Relaxed point defects in SrNdSbS4 (Pnma)

Each is one defect in a periodic cell, named by the atoms that it adds and removes. Nearby atoms may have rearranged, and its site needn't be the most stable one. Unless it was free, the lattice is the bulk crystal's, which may come from another functional.

One S vacancy (Nd12S47Sb12Sr12, charge +2), loosely relaxed in r2SCAN+rVV10:
83
Lattice="11.5838 0 0 0 12.2156 0 0 0 14.5269" pbc="T T T"
S 2.031 3.05 0.077
S 2.001 7.125 0.096
S 2.032 11.201 0.076
S 5.177 3.035 1.338
S 5.179 11.208 1.335
Nd 7.125 1.013 1.362
Nd 7.103 5.068 1.404
S 5.18 7.121 1.422
Nd 7.102 9.172 1.403
Sb 10.772 3.09 1.545
Sb 10.769 11.162 1.542
Sb 10.793 7.125 1.632
Sr 3.089 1.014 2.147
Sr 3.072 5.063 2.175
Sr 3.074 9.179 2.174
S 8.603 3.048 2.818
S 8.601 11.194 2.817
S 8.56 7.12 2.855
S 0.105 1.016 2.969
S 0.116 5.094 3.04
S 0.115 9.152 3.041
S 5.934 1.018 4.186
S 5.905 4.894 4.313
S 5.9 9.351 4.307
S 2.789 7.121 4.414
S 2.837 3.014 4.487
S 2.834 11.231 4.484
Sr 8.844 1.013 5.056
Sr 8.873 5.093 5.084
Sr 8.875 9.146 5.08
Nd 1.117 1.015 5.61
Sb 5.094 3.023 5.643
Sb 5.087 11.216 5.643
Nd 1.296 5.097 5.839
Nd 1.293 9.147 5.836
S 10.929 3.077 5.882
Sb 4.848 7.123 5.858
S 10.95 7.122 5.928
S 10.927 11.171 5.883
S 7.854 3.034 7.174
S 7.798 7.129 7.196
S 7.849 11.193 7.179
S 3.762 5.226 7.35
S 3.765 9.031 7.343
S 0.902 1.015 8.403
Nd 10.314 3.035 8.641
S 0.613 5.091 8.58
S 0.615 9.154 8.579
Nd 10.316 11.209 8.644
Nd 10.254 7.122 8.668
Sb 6.575 1.017 8.806
Sb 6.592 5.102 8.878
Sb 6.607 9.154 8.867
Sr 2.678 7.125 9.497
Sr 2.593 3.151 9.629
Sr 2.597 11.1 9.628
S 8.745 1.015 10.037
S 8.799 5.054 10.092
S 8.802 9.193 10.095
S 5.624 3.023 10.252
S 5.703 7.118 10.333
S 5.623 11.225 10.252
S 11.509 3.034 11.433
S 11.511 11.213 11.431
S 11.475 7.123 11.48
S 2.994 1.017 11.692
S 3.004 5.125 11.744
S 3.006 9.125 11.742
Sr 8.525 3.051 12.345
Sr 8.488 7.123 12.333
Sr 8.525 11.197 12.346
Sb 0.785 5.105 12.946
Sb 0.786 9.134 12.945
Sb 0.807 1.013 12.958
Nd 4.505 3.045 13.128
Nd 4.506 11.206 13.126
S 6.434 1.018 13.155
S 6.417 5.081 13.191
Nd 4.511 7.124 13.179
S 6.418 9.167 13.189
S 9.583 1.01 14.411
S 9.55 5.07 14.432
S 9.551 9.173 14.434

One S vacancy (Nd12S47Sb12Sr12, charge -2), loosely relaxed in r2SCAN+rVV10:
83
Lattice="11.5838 0 0 0 12.2156 0 0 0 14.5269" pbc="T T T"
S 9.497 0.989 0.026
S 2.105 7.137 0.131
S 2.11 11.228 0.087
S 2.061 3.003 0.156
S 5.247 7.138 1.317
S 5.194 11.212 1.29
S 5.195 3.084 1.401
Nd 7.138 5.098 1.378
Nd 7.132 9.193 1.392
Nd 7.088 1.029 1.469
Sb 10.776 11.27 1.51
Sb 10.798 3.018 1.56
Sb 10.879 7.174 1.592
Sr 3.146 1 2.227
Sr 3.133 5.134 2.186
Sr 3.141 9.163 2.187
S 8.641 7.144 2.793
S 8.642 11.21 2.846
S 8.628 3.072 2.852
S 0.144 1.035 3.008
S 0.148 5.107 3.001
S 0.169 9.162 3.004
S 5.927 5.151 4.216
S 5.916 9.167 4.241
S 5.911 0.988 4.257
S 2.798 3.06 4.393
S 2.866 7.133 4.447
S 2.84 11.207 4.45
Sr 8.839 1.005 5.144
Sr 8.91 5.132 5.056
Sr 8.904 9.169 5.086
Sb 4.938 3.033 5.714
Sb 5.112 7.094 5.691
Sb 5.086 11.171 5.747
Nd 1.29 1.023 5.841
Nd 1.303 5.103 5.814
Nd 1.335 9.177 5.842
S 10.956 3.051 5.929
S 11.019 7.145 5.86
S 10.99 11.214 5.906
S 7.883 7.129 7.022
S 7.835 3.177 7.149
S 7.816 11.161 7.062
S 3.72 1.151 7.319
S 3.71 5.003 7.345
S 3.725 9.222 7.401
S 0.549 5.143 8.542
S 0.557 1 8.612
Nd 10.207 7.139 8.58
S 0.56 9.175 8.567
Nd 10.17 11.195 8.642
Nd 10.232 3.063 8.695
Sb 6.564 4.573 8.939
Sb 6.528 9.033 8.915
Sb 6.212 1.321 9.306
Sr 2.489 3.124 9.431
Sr 2.713 7.157 9.416
Sr 2.69 11.243 9.457
S 8.745 5.046 10.114
S 8.777 9.127 10.096
S 8.668 1.075 10.153
S 5.631 7.127 10.347
S 5.722 10.979 10.312
S 4.085 1.304 10.986
S 11.542 3.13 11.443
S 11.432 7.119 11.456
S 11.459 11.158 11.468
S 3.014 5.101 11.657
S 2.943 9.201 11.669
Sr 8.405 7.124 12.291
Sr 8.488 11.214 12.323
Sr 8.646 3.046 12.417
Sb 0.753 5.097 12.836
Sb 0.722 9.212 12.856
Nd 4.494 11.324 12.993
Sb 1.172 0.983 13.084
S 6.369 5.034 13.139
Nd 4.481 7.177 13.097
Nd 4.425 3.058 13.183
S 6.386 9.221 13.207
S 6.478 1.111 13.257
S 9.549 5.1 14.392
S 9.533 9.206 14.403

One S vacancy (Nd12S47Sb12Sr12, charge +1, atomic moments summing to 0.4 μB), loosely relaxed in r2SCAN+rVV10:
83
Lattice="11.5838 0 0 0 12.2156 0 0 0 14.5269" pbc="T T T"
S 2.038 3.056 0.08
S 2.019 7.129 0.089
S 2.038 11.197 0.079
S 5.183 3.043 1.344
S 5.183 11.199 1.342
Nd 7.117 1.012 1.377
Nd 7.1 5.082 1.417
S 5.174 7.122 1.38
Nd 7.099 9.158 1.417
Sb 10.775 3.085 1.563
Sb 10.8 7.125 1.622
Sb 10.773 11.165 1.561
Sr 3.087 1.015 2.149
Sr 3.094 5.076 2.192
Sr 3.093 9.167 2.19
S 8.594 3.053 2.831
S 8.595 11.188 2.83
S 8.587 7.12 2.853
S 0.103 1.016 2.999
S 0.126 5.09 3.037
S 0.124 9.153 3.039
S 5.919 1.016 4.204
S 5.888 5.03 4.31
S 5.887 9.223 4.306
S 2.802 7.124 4.431
S 2.816 11.223 4.442
S 2.818 3.022 4.45
Sr 8.857 1.012 5.056
Sr 8.868 5.094 5.094
Sr 8.868 9.146 5.092
Nd 1.187 1.014 5.669
Sb 5.033 2.974 5.678
Sb 4.96 7.123 5.743
Sb 5.026 11.268 5.675
S 10.939 3.065 5.898
Nd 1.316 5.089 5.854
S 10.969 7.123 5.923
Nd 1.312 9.159 5.854
S 10.936 11.183 5.899
S 7.835 3.005 7.18
S 7.814 7.122 7.171
S 7.832 11.231 7.184
S 3.749 5.104 7.37
S 3.747 9.156 7.366
S 0.854 1.016 8.445
S 0.601 5.093 8.594
S 0.6 9.151 8.594
Nd 10.309 3.037 8.656
Nd 10.248 7.122 8.662
Nd 10.309 11.209 8.658
Sb 6.585 1.017 8.77
Sb 6.562 5.088 8.873
Sb 6.567 9.167 8.867
Sr 2.698 7.125 9.441
Sr 2.647 3.148 9.556
Sr 2.647 11.102 9.556
S 8.768 1.016 10.055
S 8.782 5.06 10.09
S 8.784 9.186 10.089
S 5.642 3.043 10.273
S 5.682 7.122 10.316
S 5.645 11.2 10.274
S 11.502 3.038 11.445
S 11.501 11.21 11.444
S 11.469 7.122 11.485
S 2.998 1.016 11.677
S 2.997 5.117 11.716
S 2.997 9.13 11.715
Sr 8.512 3.048 12.338
Sr 8.493 7.124 12.333
Sr 8.51 11.199 12.338
Sb 0.81 1.008 12.938
Sb 0.791 5.095 12.939
Sb 0.792 9.136 12.941
Nd 4.498 3.051 13.124
Nd 4.498 11.199 13.123
S 6.42 1.018 13.166
S 6.417 5.084 13.192
Nd 4.502 7.124 13.154
S 6.418 9.163 13.193
S 9.567 1.009 14.42
S 9.546 5.07 14.437
S 9.547 9.172 14.439

One Sr vacancy (Nd12S48Sb12Sr11, charge -2), relaxed in r2SCAN+rVV10:
83
Lattice="11.5838 0 0 0 12.2156 0 0 0 14.5269" pbc="T T T"
S 2.018 7.122 0.066
S 5.168 3.115 1.326
S 5.149 7.128 1.33
S 5.173 11.143 1.328
Nd 7.082 5.102 1.385
Nd 7.082 9.149 1.382
Nd 6.949 1.024 1.451
Sb 10.768 2.999 1.641
Sb 10.791 7.122 1.604
Sb 10.775 11.251 1.645
Sr 3.067 5.014 2.168
Sr 3.065 9.246 2.168
S 8.56 3.075 2.843
S 8.561 11.182 2.836
S 8.597 7.128 2.852
S 11.535 1.021 3.136
S 0.103 5.083 3.061
S 0.102 9.178 3.061
S 5.939 5.103 4.234
S 5.94 9.167 4.238
S 5.986 1.023 4.302
S 2.825 3.061 4.416
S 2.815 7.132 4.4
S 2.83 11.201 4.419
Sr 8.944 1.019 5.057
Sr 8.912 5.089 5.084
Sr 8.916 9.167 5.081
Sb 4.992 11.224 5.643
Sb 4.979 3.063 5.652
Sb 5.002 7.14 5.659
Nd 1.368 1.022 5.779
S 10.995 3.064 5.93
Nd 1.346 5.086 5.854
S 10.994 7.132 5.938
Nd 1.349 9.177 5.856
S 10.996 11.198 5.931
S 7.871 3.053 7.191
S 7.841 7.127 7.187
S 7.872 11.201 7.192
S 3.766 1.031 7.354
S 3.764 5.126 7.382
S 3.759 9.123 7.388
S 0.639 1.021 8.557
S 0.623 5.075 8.592
S 0.62 9.182 8.594
Nd 10.295 3.052 8.677
Nd 10.295 7.128 8.698
Nd 10.295 11.206 8.677
Sb 6.602 1.021 8.843
Sb 6.587 5.082 8.852
Sb 6.584 9.178 8.851
Sr 2.704 3.059 9.432
Sr 2.704 11.204 9.43
Sr 2.668 7.131 9.459
S 8.779 1.022 10.117
S 8.775 5.083 10.11
S 8.773 9.177 10.109
S 5.669 3.042 10.3
S 5.675 7.127 10.284
S 5.666 11.214 10.297
S 11.45 7.129 11.398
S 11.461 2.999 11.487
S 11.46 11.259 11.486
S 2.972 1.023 11.693
S 3.007 5.093 11.656
S 3.004 9.171 11.654
Sr 8.536 7.132 12.345
Sr 8.486 3.056 12.37
Sr 8.488 11.206 12.37
Sb 0.821 5.063 12.94
Sb 0.816 9.214 12.938
Sb 0.8 1.032 12.961
Nd 4.47 3.059 13.149
Nd 4.479 7.134 13.108
S 6.385 1.022 13.192
S 6.408 5.108 13.158
S 6.408 9.157 13.155
Nd 4.469 11.203 13.151
S 9.552 5.107 14.438
S 9.55 9.159 14.436
S 9.467 1.028 14.496
S 1.983 3.199 14.512
S 1.984 11.054 14.516

One Nd vacancy (Nd11S48Sb12Sr12, charge -3), loosely relaxed in r2SCAN+rVV10:
83
Lattice="11.5838 0 0 0 12.2156 0 0 0 14.5269" pbc="T T T"
S 2.048 3.014 0.098
S 2.081 7.123 0.13
S 2.047 11.239 0.099
S 5.184 3.063 1.321
S 5.19 7.125 1.321
S 5.181 11.184 1.322
Nd 7.082 1.014 1.412
Nd 7.115 5.1 1.392
Nd 7.115 9.15 1.393
Sb 10.796 2.993 1.584
Sb 10.808 7.128 1.553
Sb 10.794 11.266 1.581
Sr 3.119 5.08 2.228
Sr 3.115 9.166 2.224
Sr 3.091 1.017 2.328
S 8.594 3.055 2.813
S 8.634 7.126 2.826
S 8.595 11.194 2.815
S 0.06 1.02 3.024
S 0.129 5.066 2.991
S 0.128 9.183 2.989
S 5.923 1.017 4.187
S 5.951 5.151 4.188
S 5.955 9.106 4.189
S 2.787 3.057 4.416
S 2.792 7.125 4.435
S 2.787 11.188 4.409
Sr 9.067 1.016 5.076
Sr 8.886 5.095 5.102
Sr 8.891 9.156 5.103
Sb 4.93 3.037 5.64
Sb 5.028 7.124 5.607
Sb 4.931 11.208 5.631
Nd 1.282 4.984 5.865
S 11.019 7.126 5.891
Nd 1.282 9.267 5.865
S 10.872 3.142 5.952
S 10.874 11.111 5.953
S 7.863 7.123 7.135
S 7.763 2.914 7.238
S 7.76 11.329 7.241
S 3.765 5.049 7.367
S 3.764 9.207 7.368
S 4.138 1.025 7.472
S 0.664 1.016 8.616
S 0.628 5.098 8.638
Nd 10.281 7.126 8.627
S 0.629 9.151 8.64
Nd 10.328 2.999 8.661
Nd 10.33 11.251 8.661
Sb 6.578 1.02 8.762
Sb 6.546 5.049 8.88
Sb 6.548 9.207 8.877
Sr 2.708 3.02 9.366
Sr 2.709 7.126 9.408
Sr 2.711 11.235 9.364
S 8.783 5.09 10.081
S 8.783 9.163 10.081
S 8.88 1.018 10.167
S 5.647 3.151 10.345
S 5.655 7.122 10.305
S 5.648 11.098 10.346
S 11.463 3.096 11.537
S 11.445 7.125 11.507
S 11.461 11.151 11.537
S 2.988 1.019 11.673
S 2.949 5.092 11.686
S 2.95 9.16 11.685
Sr 8.463 3.053 12.297
Sr 8.456 7.127 12.306
Sr 8.461 11.201 12.296
Sb 0.813 1.013 12.947
Sb 0.768 9.161 12.949
Sb 0.766 5.083 12.951
Nd 4.462 3.066 13.11
Nd 4.459 7.127 13.113
Nd 4.462 11.19 13.111
S 6.375 1.019 13.178
S 6.384 5.099 13.188
S 6.383 9.154 13.188
S 9.497 1.015 14.403
S 9.509 5.13 14.386
S 9.509 9.122 14.389

One Sb vacancy (Nd12S48Sb11Sr12, charge -3), loosely relaxed in r2SCAN+rVV10:
83
Lattice="11.5838 0 0 0 12.2156 0 0 0 14.5269" pbc="T T T"
S 1.984 3.143 0.179
S 2.076 7.125 0.195
S 1.99 11.109 0.18
S 5.183 3.033 1.348
S 5.186 11.215 1.349
Nd 7.122 1.015 1.429
Nd 7.113 5.065 1.401
S 5.235 7.123 1.374
Nd 7.112 9.179 1.401
Sb 10.849 3.019 1.498
Sb 10.848 11.247 1.497
Sb 10.897 7.129 1.595
Sr 3.016 1.015 2.062
Sr 3.089 5.089 2.136
Sr 3.088 9.158 2.136
S 8.624 3.053 2.842
S 8.631 7.123 2.809
S 8.624 11.193 2.839
S 0.13 1.019 3.028
S 0.128 5.112 3.046
S 0.128 9.134 3.044
S 5.947 1.02 4.271
S 5.939 5.083 4.251
S 5.94 9.17 4.252
S 2.824 3.037 4.413
S 2.841 7.124 4.424
S 2.826 11.211 4.413
Sr 8.924 5.088 5.047
Sr 8.924 9.157 5.048
Sr 8.915 1.012 5.076
Sb 5.001 3.048 5.687
Sb 5.015 7.122 5.699
Sb 5.002 11.196 5.687
Nd 1.327 5.089 5.834
Nd 1.327 9.158 5.833
Nd 1.324 1.016 5.858
S 10.99 3.053 5.93
S 10.994 7.125 5.907
S 10.992 11.195 5.93
S 7.871 7.118 7.117
S 7.854 3.044 7.175
S 7.857 11.199 7.177
S 3.737 1.022 7.364
S 3.736 5.095 7.352
S 3.735 9.165 7.352
S 0.591 1.016 8.588
S 0.623 5.104 8.558
S 0.623 9.143 8.559
Nd 10.289 3.077 8.719
Nd 10.277 7.123 8.662
Nd 10.292 11.171 8.719
Sb 6.567 5.083 8.846
Sb 6.564 9.163 8.849
Sb 6.579 1.017 8.87
Sr 2.669 7.127 9.468
Sr 2.63 3.002 9.572
Sr 2.633 11.254 9.569
S 8.768 1.015 10.112
S 8.738 5.111 10.092
S 8.737 9.138 10.09
S 5.68 3.088 10.275
S 5.646 7.122 10.293
S 5.681 11.158 10.274
S 11.415 3.135 11.435
S 11.408 7.125 11.427
S 11.413 11.115 11.435
S 3.107 1.019 11.676
S 2.983 5.1 11.685
S 2.982 9.154 11.685
Sr 8.532 3.048 12.361
Sr 8.463 7.126 12.354
Sr 8.531 11.2 12.363
Sb 0.701 4.971 12.826
Sb 0.698 9.274 12.823
Nd 4.39 2.993 13.115
Nd 4.388 11.262 13.117
S 6.447 1.02 13.22
S 6.369 5.075 13.19
Nd 4.438 7.128 13.176
S 6.369 9.181 13.191
S 9.538 5.045 14.414
S 9.539 9.194 14.417
S 9.587 1.013 14.498

One Sb vacancy (Nd12S48Sb11Sr12, charge -2, atomic moments summing to 0.7 μB), loosely relaxed in r2SCAN+rVV10:
83
Lattice="11.5838 0 0 0 12.2156 0 0 0 14.5269" pbc="T T T"
S 1.968 11.056 0.149
S 1.968 3.191 0.152
S 2.054 7.12 0.179
S 5.155 3.03 1.337
S 5.155 11.219 1.336
Nd 7.105 1.015 1.429
Nd 7.107 5.059 1.401
S 5.205 7.124 1.363
Nd 7.105 9.186 1.401
Sb 10.833 3.015 1.488
Sb 10.833 11.251 1.487
Sb 10.896 7.13 1.617
Sr 2.991 1.016 2.064
Sr 3.088 5.085 2.161
Sr 3.087 9.16 2.16
S 8.622 3.053 2.828
S 8.62 7.122 2.789
S 8.621 11.192 2.823
S 0.12 1.019 3.02
S 0.118 5.127 3.048
S 0.119 9.122 3.051
S 5.935 5.086 4.237
S 5.931 9.172 4.237
S 5.943 1.018 4.26
S 2.816 3.033 4.413
S 2.838 7.124 4.429
S 2.816 11.216 4.411
Sr 8.919 9.157 5.049
Sr 8.91 1.013 5.077
Sr 8.918 5.087 5.05
Sb 5.002 3.044 5.679
Sb 5.016 7.12 5.698
Sb 5.001 11.196 5.677
Nd 1.326 5.091 5.842
Nd 1.327 9.157 5.842
Nd 1.327 1.016 5.871
S 10.988 3.051 5.932
S 10.989 7.126 5.909
S 10.988 11.198 5.933
S 7.864 7.115 7.117
S 7.845 3.035 7.182
S 7.846 11.198 7.18
S 3.746 5.096 7.349
S 3.753 1.028 7.368
S 3.746 9.168 7.351
S 0.595 1.015 8.613
S 0.629 5.105 8.568
S 0.627 9.143 8.569
Nd 10.293 3.079 8.718
Nd 10.274 7.123 8.652
Nd 10.29 11.169 8.717
Sb 6.569 5.083 8.847
Sb 6.567 9.166 8.849
Sb 6.584 1.018 8.871
Sr 2.681 7.127 9.45
Sr 2.645 3.003 9.573
Sr 2.647 11.252 9.568
S 8.782 1.016 10.114
S 8.746 5.112 10.088
S 8.745 9.135 10.086
S 5.693 3.088 10.285
S 5.651 7.122 10.298
S 5.685 11.153 10.282
S 11.427 3.164 11.472
S 11.421 7.123 11.456
S 11.425 11.086 11.474
S 3.104 1.018 11.695
S 2.976 5.117 11.696
S 2.975 9.138 11.694
Sr 8.468 7.125 12.339
Sr 8.53 3.047 12.351
Sr 8.529 11.203 12.351
Sb 0.717 4.995 12.849
Sb 0.715 9.254 12.846
Nd 4.405 3.001 13.097
Nd 4.405 11.25 13.096
S 6.45 1.019 13.218
S 6.392 5.074 13.192
Nd 4.467 7.127 13.153
S 6.393 9.177 13.191
S 9.568 5.048 14.4
S 9.566 9.203 14.4
S 9.587 1.012 14.513

One interstitial S atom (Nd12S49Sb12Sr12, charge -2), loosely relaxed in r2SCAN+rVV10:
85
Lattice="11.5838 0 0 0 12.2156 0 0 0 14.5269" pbc="T T T"
S 2.039 3.063 0.108
S 1.684 6.666 0.06
S 1.719 11.656 0.076
Nd 7.148 1.01 1.403
S 5.21 3.041 1.357
Nd 7.142 5.071 1.409
S 5.217 7.033 1.375
Nd 7.129 9.147 1.411
S 5.223 11.264 1.378
Sb 10.881 3.038 1.628
Sb 10.84 7.102 1.562
Sb 10.877 11.182 1.577
Sr 3.091 1.047 2.162
Sr 3.085 5.047 2.16
Sr 3.403 9.159 2.618
S 8.633 3.039 2.841
S 8.58 7.12 2.872
S 8.596 11.175 2.859
S 0.282 9.166 3.009
S 0.123 1.035 3.084
S 0.125 5.038 3.084
S 5.933 1.031 4.275
S 5.932 5.056 4.272
S 5.933 9.163 4.302
S 2.823 3.046 4.441
S 2.817 7.045 4.501
S 2.827 11.269 4.508
Sr 8.893 0.994 5.066
Sr 8.892 5.082 5.067
Sr 8.898 9.152 5.074
Sb 5.025 3.053 5.691
Sb 5.005 7.077 5.756
Sb 5.022 11.242 5.752
Nd 1.294 1.035 5.861
S 10.942 3.043 5.907
Nd 1.29 5.055 5.855
S 10.971 7.119 5.912
Nd 1.292 9.157 5.854
S 10.971 11.193 5.917
S 7.794 3.043 7.149
S 7.842 7.101 7.176
S 7.846 11.169 7.167
S 3.739 9.142 7.341
S 3.726 1.019 7.376
S 3.73 5.083 7.365
S 0.588 1.007 8.556
Nd 10.236 3.043 8.649
S 0.59 5.081 8.552
S 0.59 9.152 8.573
Nd 10.279 7.115 8.685
Nd 10.275 11.19 8.685
Sb 6.551 1.029 8.868
Sb 6.573 5.098 8.856
Sb 6.583 9.169 8.866
Sr 2.656 7.082 9.417
Sr 2.651 11.222 9.422
Sr 2.617 3.045 9.494
S 8.737 0.998 10.088
S 8.746 5.092 10.094
S 8.773 9.154 10.105
S 5.654 3.039 10.29
S 5.661 7.117 10.282
S 5.654 11.19 10.283
S 11.351 3.038 11.226
S 3.033 9.146 11.417
S 11.49 7.113 11.468
S 11.488 11.188 11.472
S 2.991 1.018 11.664
S 2.997 5.07 11.665
Sr 8.526 3.039 12.331
Sr 8.569 7.123 12.374
Sr 8.572 11.185 12.376
Sb 0.703 1.02 12.845
Sb 0.706 5.042 12.838
Nd 4.474 3.042 13.134
Nd 4.495 7.15 13.085
Sb 1.127 9.116 13.09
Nd 4.478 11.158 13.092
S 6.439 1.023 13.191
S 6.448 5.06 13.193
S 6.526 9.156 13.158
S 9.599 0.974 14.43
S 9.61 5.138 14.445
S 3.294 9.146 14.431
S 9.621 9.13 14.505

One interstitial S atom (Nd12S49Sb12Sr12, charge -1, atomic moments summing to 0.7 μB), relaxed in r2SCAN+rVV10:
85
Lattice="11.5838 0 0 0 12.2156 0 0 0 14.5269" pbc="T T T"
S 2.977 9.131 0.018
S 2.014 3.053 0.05
S 5.195 3.042 1.344
Nd 7.133 1.013 1.399
Nd 7.134 5.066 1.399
S 5.219 7.062 1.386
Nd 7.125 9.148 1.406
S 5.216 11.233 1.387
Sb 10.837 3.043 1.602
Sb 10.83 7.136 1.588
Sb 10.841 11.173 1.593
Sr 3.106 1.043 2.181
Sr 3.104 5.047 2.175
Sr 3.472 9.153 2.686
S 8.623 3.041 2.845
S 8.627 7.117 2.847
S 8.628 11.181 2.846
S 0.241 9.155 3.026
S 0.134 1.017 3.058
S 0.134 5.069 3.054
S 5.942 1.022 4.261
S 5.94 5.067 4.26
S 5.98 9.157 4.323
S 2.826 3.045 4.439
S 2.828 7.042 4.516
S 2.83 11.265 4.519
Sr 8.899 1.001 5.079
Sr 8.897 5.08 5.078
Sr 8.919 9.15 5.087
Sb 5.034 3.048 5.684
Sb 5.031 7.066 5.764
Sb 5.036 11.245 5.762
Nd 1.297 1.034 5.864
S 10.947 3.044 5.912
Nd 1.295 5.056 5.857
S 10.978 7.115 5.916
Nd 1.298 9.154 5.869
S 10.979 11.194 5.921
S 7.804 3.034 7.17
S 7.844 7.091 7.17
S 7.845 11.193 7.171
S 3.753 9.15 7.346
S 3.75 1.022 7.366
S 3.75 5.073 7.358
S 0.599 1.013 8.576
S 0.6 5.078 8.566
S 0.592 9.152 8.582
Nd 10.253 3.047 8.663
Nd 10.274 7.111 8.674
Nd 10.274 11.193 8.679
Sb 6.578 1.024 8.875
Sb 6.578 5.093 8.873
Sb 6.572 9.167 8.886
Sr 2.68 7.09 9.397
Sr 2.681 11.216 9.401
Sr 2.664 3.045 9.452
S 8.761 1.004 10.109
S 8.759 5.088 10.107
S 8.774 9.153 10.111
S 5.678 3.043 10.309
S 5.666 7.125 10.301
S 5.666 11.176 10.306
S 11.391 3.059 11.313
S 2.978 9.149 11.445
S 11.465 7.107 11.454
S 11.467 11.189 11.466
S 3.008 1.02 11.625
S 3.011 5.064 11.618
Sr 8.498 3.043 12.347
Sr 8.511 7.115 12.366
Sr 8.51 11.189 12.367
Sb 0.785 5.037 12.834
Sb 0.786 1.038 12.855
Sb 0.905 9.14 12.891
Nd 4.478 3.042 13.118
Nd 4.441 7.171 13.123
Nd 4.429 11.125 13.133
S 6.399 0.994 13.198
S 6.406 5.086 13.197
S 6.462 9.153 13.182
S 9.582 0.992 14.437
S 9.592 5.099 14.437
S 1.901 6.665 14.491
S 9.574 9.145 14.478
S 1.9 11.657 14.516

One interstitial Sr atom (Nd12S48Sb12Sr13, charge +2), loosely relaxed in r2SCAN+rVV10:
85
Lattice="11.5838 0 0 0 12.2156 0 0 0 14.5269" pbc="T T T"
S 2.04 3.088 0.042
S 2.042 7.093 0.045
S 1.939 11.197 0.203
Nd 7.126 1.082 1.321
S 5.161 3.08 1.26
Nd 7.109 5.08 1.297
S 5.165 7.085 1.256
Nd 7.129 9.083 1.321
Sb 10.82 3.104 1.493
Sb 10.823 7.057 1.491
S 5.184 11.191 1.45
Sb 10.83 11.187 1.592
Sr 3.087 5.086 2.144
Sr 3.016 1.032 2.187
Sr 3.017 9.135 2.185
S 8.664 3.107 2.709
S 8.665 7.057 2.706
S 8.501 11.19 2.803
S 0.076 1.024 2.999
S 0.138 5.082 2.989
S 0.078 9.141 3
S 6.205 1.63 4.097
S 6.205 8.536 4.089
S 5.901 5.085 4.297
S 2.819 3.061 4.421
S 2.815 7.109 4.422
Sr 5.72 11.189 4.405
S 2.84 11.193 4.472
Sr 8.993 5.083 4.949
Sr 9.024 1.074 4.952
Sr 9.025 9.09 4.951
Sb 5.007 3.148 5.645
Sb 5.004 7.023 5.642
Nd 1.295 0.977 5.797
Nd 1.294 9.199 5.797
S 10.98 11.195 5.828
S 10.992 3.077 5.901
Nd 1.342 5.085 5.876
S 10.994 7.095 5.904
S 7.872 11.181 6.893
S 7.88 3.112 7.162
S 7.881 7.064 7.167
S 3.702 5.091 7.426
Sb 4.899 11.196 7.431
S 3.513 0.987 7.613
S 3.516 9.187 7.611
S 0.475 1.002 8.548
S 0.476 9.173 8.547
Nd 10.159 11.194 8.533
S 0.592 5.084 8.619
Sb 6.688 1.365 8.733
Nd 10.281 3.076 8.655
Nd 10.285 7.097 8.659
Sb 6.696 8.817 8.729
Sb 6.59 5.089 8.815
Sr 2.577 3.057 9.533
Sr 2.58 7.12 9.533
Sr 2.286 11.198 9.716
S 5.432 11.2 9.854
S 8.722 1.015 10.062
S 8.756 5.087 10.101
S 8.727 9.16 10.065
S 5.668 3.092 10.257
S 5.674 7.081 10.254
S 11.473 3.034 11.469
S 11.472 7.142 11.467
S 11.394 11.194 11.489
S 2.955 1.009 11.748
S 3.009 5.087 11.676
S 2.956 9.168 11.745
Sr 8.488 3.046 12.31
Sr 8.487 7.128 12.309
Sr 8.512 11.195 12.377
Sb 0.722 1.051 12.94
Sb 0.723 9.11 12.94
Sb 0.825 5.08 12.951
S 6.34 0.938 13.099
Nd 4.485 3.051 13.099
S 6.423 5.087 13.107
Nd 4.483 7.124 13.097
S 6.341 9.235 13.101
Nd 4.359 11.196 13.236
S 9.587 5.083 14.346
S 9.54 1.04 14.362
S 9.544 9.124 14.362

One interstitial Nd atom (Nd13S48Sb12Sr12, charge +3), loosely relaxed in r2SCAN+rVV10:
85
Lattice="11.5838 0 0 0 12.2156 0 0 0 14.5269" pbc="T T T"
S 9.522 0.967 0.01
S 9.523 5.14 0.006
S 2.127 7.019 0.153
S 2.134 11.309 0.152
Nd 0.488 9.169 0.628
S 5.092 3.053 1.315
S 5.232 7.134 1.332
S 5.231 11.185 1.33
Nd 7.15 9.16 1.377
Nd 7.024 1.046 1.452
Nd 7.026 5.057 1.452
Sb 10.704 3.061 1.58
Sb 10.607 6.693 1.732
Sb 10.605 11.64 1.736
Sr 3.153 0.996 2.282
Sr 3.149 5.109 2.279
Sr 3.467 9.158 2.521
S 8.574 3.052 2.868
S 8.527 7.063 2.928
S 8.526 11.26 2.929
S 0.092 1.167 3.084
S 0.092 4.949 3.085
S 0.162 9.158 3.257
S 5.881 1.053 4.214
S 5.882 5.059 4.214
S 5.964 9.164 4.227
S 2.778 3.053 4.457
S 2.814 7.091 4.491
S 2.815 11.229 4.49
Sr 8.922 9.16 5.112
Sr 8.825 1.046 5.183
Sr 8.825 5.056 5.181
Sb 5.014 3.051 5.665
Sb 5.028 7.097 5.723
Sb 5.027 11.219 5.724
Nd 1.323 1.028 5.932
S 10.968 3.054 5.934
Nd 1.323 5.078 5.934
S 10.976 7.081 5.9
Nd 1.315 9.162 5.877
S 10.974 11.243 5.898
S 7.806 3.047 7.2
S 7.786 7.13 7.171
S 7.787 11.181 7.173
S 3.824 9.167 7.329
S 3.818 1.01 7.367
S 3.818 5.107 7.369
S 0.645 1.04 8.627
S 0.644 5.064 8.628
Nd 10.277 7.117 8.599
S 0.629 9.16 8.58
Nd 10.28 11.203 8.599
Nd 10.296 3.053 8.657
Sb 6.6 1.011 8.873
Sb 6.598 5.095 8.873
Sb 6.592 9.16 8.861
Sr 2.763 3.055 9.413
Sr 2.761 7.103 9.354
Sr 2.762 11.223 9.354
S 8.821 1.014 10.093
S 8.819 5.092 10.091
S 8.808 9.162 10.057
S 5.725 3.051 10.342
S 5.716 7.102 10.334
S 5.716 11.213 10.334
S 11.471 7.069 11.275
S 11.47 11.245 11.279
S 11.465 3.052 11.534
S 3.103 9.162 11.486
S 3.017 1.019 11.667
S 3.016 5.089 11.668
Sr 8.424 3.056 12.232
Sr 8.442 7.148 12.25
Sb 0.755 9.154 12.161
Sr 8.445 11.177 12.252
Sb 0.895 1.118 12.948
Sb 0.891 4.983 12.945
Nd 4.521 3.055 13.078
Nd 4.518 7.119 13.113
Nd 4.522 11.208 13.11
S 6.447 1.026 13.214
S 6.445 5.085 13.216
S 6.391 9.161 13.174
S 9.498 9.16 14.304
S 1.98 3.053 14.516
